Relaxed surfaces of Sr3FeGaO6 (Cmcm)

Miller indices refer to the conventional cell with roughly a = 5.5 Å, b = 20.1 Å, c = 5.5 Å. A slab's termination, or an adsorbate's site, needn't be the most stable one. Unless it was free, the lattice is the bulk crystal's, which may come from another functional.

A (010) slab (8 Fe, 8 Ga, 48 O and 24 Sr atoms), relaxed in r2SCAN+U:
88
Lattice="7.765 0 0 -0.0004 7.765 0 0 0 33.3271" pbc="T T F"
O 2.911 0.971 7.719
O 6.794 0.97 7.698
O 2.911 4.853 7.698
O 6.794 4.853 7.719
Sr 0.97 2.912 8.037
Sr 4.853 2.912 8.036
Sr 0.97 6.794 8.036
Sr 4.853 6.794 8.037
Fe 2.912 0.97 9.581
Ga 6.794 0.971 9.554
Ga 2.912 4.853 9.554
Fe 6.794 4.853 9.581
O 0.953 0.971 9.945
O 4.871 0.97 9.945
O 2.911 2.93 9.944
O 6.795 2.894 9.944
O 0.988 4.853 9.945
O 4.835 4.853 9.945
O 2.912 6.776 9.944
O 6.794 6.812 9.944
Sr 0.971 2.912 11.65
Sr 4.853 2.912 11.646
Sr 0.97 6.794 11.646
Sr 4.853 6.794 11.65
O 0.987 0.97 13.343
O 4.837 0.971 13.343
O 2.912 2.895 13.342
O 6.793 2.928 13.342
O 0.954 4.854 13.343
O 4.869 4.852 13.343
O 2.911 6.811 13.342
O 6.795 6.778 13.342
Ga 2.912 0.971 13.719
Fe 6.794 0.971 13.704
Fe 2.912 4.853 13.704
Ga 6.794 4.853 13.719
Sr 0.97 2.912 15.288
Sr 4.853 2.912 15.27
Sr 0.97 6.794 15.27
Sr 4.853 6.794 15.288
O 2.912 0.971 15.59
O 6.794 0.971 15.587
O 2.912 4.853 15.587
O 6.794 4.853 15.59
O 0.97 2.912 17.737
O 4.853 2.912 17.74
O 0.97 6.794 17.74
O 4.853 6.794 17.737
Sr 2.912 0.971 18.039
Sr 6.794 4.853 18.039
Sr 6.794 0.971 18.057
Sr 2.912 4.853 18.057
Ga 0.97 2.912 19.608
Fe 4.853 2.912 19.623
Fe 0.97 6.794 19.623
Ga 4.853 6.794 19.608
O 0.97 0.987 19.985
O 4.854 0.954 19.985
O 2.895 2.913 19.985
O 6.811 2.911 19.985
O 0.971 4.837 19.985
O 4.852 4.87 19.985
O 2.928 6.794 19.985
O 6.778 6.795 19.985
Sr 2.912 0.971 21.678
Sr 6.794 0.971 21.681
Sr 2.912 4.853 21.681
Sr 6.794 4.853 21.678
O 0.971 0.953 23.383
O 4.853 0.989 23.383
O 2.929 2.912 23.382
O 6.776 2.912 23.382
O 4.853 4.835 23.383
O 0.97 4.871 23.383
O 2.894 6.795 23.382
O 6.812 6.794 23.382
Fe 0.97 2.912 23.746
Fe 4.853 6.795 23.746
Ga 4.853 2.912 23.773
Ga 0.97 6.794 23.773
Sr 2.912 0.971 25.29
Sr 6.795 0.971 25.291
Sr 2.912 4.853 25.291
Sr 6.794 4.853 25.29
O 0.971 2.912 25.608
O 4.854 2.912 25.629
O 0.971 6.795 25.629
O 4.853 6.794 25.608

A (111) slab (8 Fe, 8 Ga, 48 O and 24 Sr atoms), relaxed in r2SCAN+U:
88
Lattice="7.765 0 0 1.9412 10.2218 0 0 0 30.0047" pbc="T T F"
O 2.859 4.497 7.607
O 6.846 4.497 7.606
Ga 0.969 4.075 7.941
Fe 4.854 4.083 7.891
O 0.971 2.342 8.528
O 4.852 2.355 8.491
Sr 2.905 10.2 8.801
Sr 6.8 10.178 8.801
O 4.857 8.433 8.884
O 8.732 8.439 8.908
Sr 2.904 6.616 9.158
Sr 6.801 6.608 9.161
O 4.851 5.022 9.565
O 0.972 5.056 9.59
Sr 2.913 2.996 10.034
Sr 6.792 2.984 10.041
O 2.916 0.59 10.532
O 6.789 0.598 10.542
Fe 4.853 8.929 10.792
Ga 8.735 8.948 10.792
O 2.897 8.585 10.864
O 6.808 8.581 10.864
O 2.945 5.342 11.456
O 6.76 5.337 11.459
Fe 0.971 4.978 11.573
Ga 4.852 4.955 11.572
O 0.973 3.13 11.965
O 4.85 3.117 11.951
Sr 0.972 0.66 12.443
Sr 4.851 0.676 12.44
O 4.851 8.969 12.81
O 8.737 8.961 12.768
Sr 2.916 7.323 13.094
Sr 6.79 7.328 13.093
O 4.853 5.657 13.402
O 8.734 5.674 13.421
Sr 2.912 3.753 13.785
Sr 6.793 3.772 13.779
O 2.912 1.34 14.265
O 6.792 1.338 14.253
Ga 4.853 9.719 14.614
Fe 8.735 9.706 14.615
O 2.927 9.368 14.688
O 6.778 9.367 14.689
O 2.895 6.015 15.317
O 6.81 6.017 15.316
Fe 4.853 5.677 15.39
Ga 8.735 5.665 15.39
O 0.969 3.821 15.74
O 4.854 3.823 15.752
Sr 0.969 1.408 16.22
Sr 4.853 1.39 16.225
O 4.853 9.709 16.584
O 8.734 9.726 16.603
Sr 2.907 8.061 16.911
Sr 6.798 8.056 16.912
O 4.851 6.422 17.237
O 8.737 6.414 17.194
Sr 2.909 4.501 17.562
Sr 6.796 4.485 17.565
O 2.908 2.031 18.04
O 6.796 2.045 18.053
Fe 2.91 0.183 18.432
Ga 6.795 0.206 18.432
O 2.877 10.041 18.548
O 6.827 10.046 18.545
O 2.926 6.798 19.141
O 6.779 6.802 19.14
Ga 4.852 6.435 19.213
Fe 8.735 6.455 19.213
O 0.966 4.572 19.473
O 4.857 4.564 19.462
Sr 0.967 2.165 19.971
Sr 4.854 2.177 19.964
O 2.91 0.105 20.415
O 6.795 0.14 20.44
Sr 2.918 8.768 20.847
Sr 6.786 8.775 20.843
O 4.856 6.944 21.097
O 8.73 6.952 21.12
Sr 2.917 5.184 21.204
Sr 6.787 5.206 21.203
O 2.911 2.82 21.477
O 6.794 2.807 21.514
Ga 2.912 1.086 22.064
Fe 6.791 1.079 22.114
O 1.023 0.665 22.398
O 4.8 0.665 22.399
